Relaxed structures from a DFT study of the aqueous equilibrium [In(H2O)6]³⁺ + S2O3²⁻ ⇌ [In(S2O3)(H2O)5]⁺ + H2O; ligand, in any protonation state: thiosulfate

They can include metastable forms and fragments. Learned potentials proposed many of the starting structures.

A dissolved species (10 H, 1 In, 8 O and 2 S atoms, charge +1, singlet), relaxed in B3LYP-D4 in a continuum of water:
21
pbc="F F F"
In -0.337 -0.277 -0.376
S 1.947 -0.918 -1.111
S 3.096 0.125 0.326
O 4.474 -0.197 -0.014
O 2.783 1.558 0.179
O 2.692 -0.378 1.652
O 0.036 -0.754 1.79
O -1.157 0.179 -2.416
O 0.137 1.9 -0.08
O -2.389 0.281 0.313
O -1.241 -2.308 -0.7
H 1.117 1.976 0.073
H -2.121 0.076 -2.503
H -2.699 1.142 -0.02
H -0.959 -2.973 -0.048
H -0.424 -0.171 2.418
H 1.009 -0.629 1.951
H -2.496 0.315 1.28
H -0.297 2.292 0.697
H -2.215 -2.321 -0.687
H -0.956 1.08 -2.725

A dissolved species (12 H, 1 In, 9 O and 2 S atoms, charge +1, singlet), relaxed in B3LYP-D4 in a continuum of water:
24
pbc="F F F"
In -0.289 -0.142 -0.27
S 0.247 2.148 -1.071
S 1.747 2.775 0.276
O 2.863 1.817 0.171
O 2.098 4.113 -0.182
O 1.16 2.764 1.628
O 1.941 -0.714 0.185
O -0.707 -2.179 0.483
O -0.062 0.398 2.013
O -2.381 0.317 0.669
O -1.873 -0.192 -2.017
O 0.616 -1.307 -2.076
H 2.059 -1.165 1.037
H 2.448 0.135 0.252
H -1.625 -2.327 0.771
H -0.503 -2.888 -0.152
H 0.483 -0.236 2.507
H 0.412 1.267 2.068
H -3.078 -0.34 0.502
H -2.265 0.345 1.635
H -2.726 0.23 -1.823
H -2.094 -1.078 -2.351
H 1.446 -1.722 -1.783
H 0.084 -2.017 -2.472

A dissolved species (10 H, 1 In, 8 O and 2 S atoms, charge +1, singlet), relaxed in B3LYP-D4 in a continuum of water:
21
pbc="F F F"
In -0.027 -0.341 0.37
S 0.223 -1.588 -1.767
S 0.642 0.023 -3.074
O 0.786 -0.6 -4.381
O 1.882 0.657 -2.592
O -0.499 0.953 -2.998
O 1.853 0.845 0.088
O -1.19 1.403 -0.446
O 1.044 -1.86 1.63
O -0.172 0.808 2.277
O -1.894 -1.392 1.072
H 1.807 1.749 0.444
H 2.018 0.929 -0.888
H -2.145 1.338 -0.275
H -1.078 1.387 -1.434
H 0.779 -1.879 2.567
H 2.013 -1.761 1.63
H -0.277 0.265 3.078
H -0.899 1.455 2.295
H -2.214 -1.086 1.939
H -2.652 -1.307 0.466

A dissolved species (10 H, 1 In, 8 O and 2 S atoms, charge +1, singlet), relaxed in B3LYP-D4 in a continuum of water:
21
pbc="F F F"
In -0.037 -0.081 -0.491
S 1.43 -1.853 0.453
S 1.636 -1.123 2.428
O 0.28 -0.998 2.991
O 2.448 -2.126 3.101
O 2.298 0.192 2.334
O -1.436 0.123 1.254
O 1.197 1.603 0.332
O 1.045 0.029 -2.462
O -1.265 1.586 -1.324
O -1.474 -1.444 -1.565
H -0.965 -0.272 2.035
H -2.261 -0.382 1.147
H 1.673 1.274 1.14
H 0.677 2.378 0.607
H 0.514 0.349 -3.213
H 1.843 0.587 -2.445
H -1.312 1.624 -2.296
H -2.186 1.612 -1.01
H -1.908 -2.105 -0.997
H -2.195 -0.973 -2.02

A dissolved species with 12 outer waters (34 H, 1 In, 20 O and 2 S atoms, charge +1, singlet), relaxed in B3LYP-D4 in a continuum of water:
57
pbc="F F F"
In 0.287 -0.714 -0.231
S 0.298 -2.199 -2.27
S 0.616 -0.811 -3.805
O 0.585 -1.59 -5.033
O 1.932 -0.177 -3.563
O -0.465 0.197 -3.736
O 2.037 0.532 -0.955
O -1.081 0.822 -1.157
O 1.558 -2.132 0.912
O 0.535 0.72 1.468
O -1.469 -1.472 0.885
H 1.87 1.488 -0.732
H 2.126 0.445 -1.935
H -2.025 0.551 -1.016
H -0.941 0.768 -2.133
H 1.391 -2.121 1.892
H 2.505 -1.828 0.814
H -0.146 0.607 2.176
H 0.582 1.654 1.141
H -1.421 -1.233 1.855
H -1.666 -2.453 0.769
O 3.928 -0.889 0.642
H 3.494 -0.3 -0.008
H 3.797 -0.423 1.497
O 2.891 0.277 2.97
H 3.175 1.026 3.515
H 2.111 0.591 2.463
O 1.303 -1.865 3.605
H 1.608 -2.559 4.209
H 1.984 -1.152 3.63
O -0.387 4.187 -1.641
H -1.321 4.063 -1.414
H -0.273 3.747 -2.526
O -1.039 -0.474 3.284
H -1.673 -0.305 4.022
H -0.292 -1.004 3.64
O 0.032 2.998 -4.047
H 1.011 2.945 -4.152
H -0.229 2.058 -3.981
O -3.69 -2.887 -1.741
H -3.745 -1.958 -1.422
H -4.607 -3.2 -1.771
O -3.464 -0.326 -0.601
H -2.949 -0.725 0.137
H -4.215 0.133 -0.193
O -2.089 -3.931 0.225
H -2.722 -3.663 -0.489
H -2.616 -4.438 0.861
O 1.235 2.887 0.049
H 0.62 3.392 -0.554
H 1.862 3.535 0.402
O 2.742 2.422 -4.311
H 2.535 1.491 -4.081
H 3.295 2.739 -3.581
O -2.788 0.004 5.339
H -2.971 0.948 5.471
H -3.662 -0.397 5.207

A dissolved species with 12 outer waters (36 H, 1 In, 21 O and 2 S atoms, charge +1, singlet), relaxed in B3LYP-D4 in a continuum of water:
60
pbc="F F F"
In -0.56 0.269 0.446
S 0.329 2.575 0.028
S 1.938 2.763 1.355
O 2.89 1.665 1.081
O 2.504 4.078 1.051
O 1.42 2.675 2.728
O 1.509 -0.689 0.853
O -1.251 -1.699 0.989
O -0.228 0.517 2.843
O -2.678 0.859 1.347
O -1.964 0.774 -1.351
O 0.223 -0.669 -1.608
H 1.506 -1.181 1.707
H 2.162 0.038 0.967
H -2.226 -1.807 0.849
H -0.775 -2.503 0.597
H 0.241 -0.286 3.168
H 0.396 1.27 2.978
H -3.293 0.122 1.116
H -2.731 0.953 2.332
H -2.599 1.506 -1.156
H -2.513 0.011 -1.663
H 1.19 -0.907 -1.7
H 0.035 -0.033 -2.317
O 3.028 4.999 -1.536
H 2.381 5.699 -1.712
H 2.835 4.7 -0.621
O 1.167 -1.815 3.331
H 1.876 -1.884 3.989
H 0.662 -2.641 3.402
O 2.628 -3.558 -0.272
H 2.758 -2.748 -0.82
H 3.031 -3.346 0.583
O 2.769 2.782 -3.122
H 2.811 3.611 -2.581
H 1.826 2.56 -3.16
O -3.529 2.815 -0.408
H -3.389 2.284 0.407
H -4.482 2.766 -0.581
O 2.779 -1.346 -1.93
H 2.989 -1.582 -2.846
H 3.282 -0.5 -1.742
O -1.165 -2.908 -2.436
H -0.614 -2.113 -2.237
H -0.888 -3.209 -3.315
O 3.975 0.983 -1.421
H 3.557 1.617 -2.054
H 3.638 1.261 -0.544
O -3.412 -1.41 -2.125
H -4.009 -1.368 -2.887
H -2.696 -2.053 -2.358
O -0.105 -3.814 -0.017
H -0.436 -3.726 -0.936
H 0.878 -3.719 -0.087
O -3.889 -1.474 0.529
H -4.619 -2.018 0.86
H -3.909 -1.526 -0.458
O -2.594 1.132 4.054
H -1.664 0.859 3.88
H -2.994 0.388 4.53
